Relaxed point defects in Fe5GeB2 (I4/mcm)

Each is one defect in a periodic cell, named by the atoms that it adds and removes. Nearby atoms may have rearranged, and its site needn't be the most stable one. Unless it was free, the lattice is the bulk crystal's, which may come from another functional.

One interstitial B atom (B21Fe50Ge10, net moment 115.1 μB), relaxed in r2SCAN with the lattice free:
81
Lattice="8.4436 -2.8653 -5.2309 2.7469 8.4106 -5.24 2.7535 8.4051 5.2349" pbc="T T T"
Ge 11.166 5.606 -7.846
Fe 9.366 0.892 -6.695
Fe 10.273 3.698 -6.658
Fe 7.407 4.641 -6.621
Fe 9.296 6.499 -6.635
Fe 6.482 7.42 -6.627
Fe 10.244 9.271 -6.646
B 9.098 -0.719 -5.269
B 7.801 0.58 -5.304
Fe 8.432 2.755 -5.267
B 4.878 7.744 -5.252
B 8.994 10.515 -5.26
Fe 11.113 11.179 -5.253
B 13.222 11.884 -5.278
B 6.301 3.37 -5.215
B 9.048 4.898 -5.249
Fe 5.515 5.523 -5.179
Fe 11.195 5.556 -5.242
B 7.692 6.221 -5.227
B 10.516 7.696 -5.232
Fe 8.359 8.363 -5.231
B 6.205 9.038 -5.239
B 11.825 9.025 -5.234
Fe 7.484 -0.981 -3.858
Fe 9.374 0.878 -3.856
Fe 6.696 1.661 -3.887
Fe 3.636 6.67 -3.871
Fe 12.048 13.069 -3.851
Fe 10.279 3.671 -3.841
Fe 7.471 4.624 -3.824
Fe 9.303 6.494 -3.832
Fe 6.461 7.441 -3.839
Fe 10.223 9.3 -3.826
Fe 4.609 9.351 -3.848
Fe 7.403 10.255 -3.838
Fe 9.246 12.12 -3.84
B 3.735 4.645 -3.708
Fe 5.078 3.288 -3.507
Ge 5.608 -0.055 -2.609
Ge 8.401 2.746 -2.627
Ge 2.806 2.801 -2.646
Ge 5.552 5.576 -2.642
Ge 11.191 5.554 -2.643
Ge 8.335 8.371 -2.635
Ge 5.543 11.221 -2.622
Ge 11.116 11.211 -2.618
Ge 8.294 13.985 -2.62
Fe 10.238 7.422 -1.454
Fe 1.882 0.913 -1.431
Fe 4.643 1.799 -1.39
Fe 6.546 3.724 -1.397
Fe 9.291 4.649 -1.442
Fe 3.7 4.664 -1.444
Fe 7.428 6.496 -1.425
Fe 4.616 7.481 -1.433
Fe 6.49 9.355 -1.397
Fe 9.3 10.212 -1.423
Fe 3.703 10.299 -1.379
Fe 7.442 12.082 -1.381
Fe 4.547 13.073 -1.425
Fe 6.441 14.983 -1.43
B 6.069 13.46 -0.066
Fe 2.782 2.787 -0.021
B 4.922 3.438 -0.018
B 2.121 4.947 -0.037
B 7.709 4.917 -0.007
Fe 5.564 5.593 -0.02
Fe 11.17 5.585 -0.033
B 9.026 6.23 -0.026
B 3.426 6.262 -0.03
B 6.213 7.727 -0.019
Fe 8.36 8.342 -0.032
B 4.899 9.075 -0.003
B 7.745 10.47 0.02
Fe 5.606 11.251 0.058
Fe 3.71 4.655 1.365
Fe 7.422 6.502 1.396
Fe 4.622 7.458 1.392
Fe 6.496 9.29 1.409
Fe 3.68 10.303 1.4
Fe 4.465 13.14 1.367
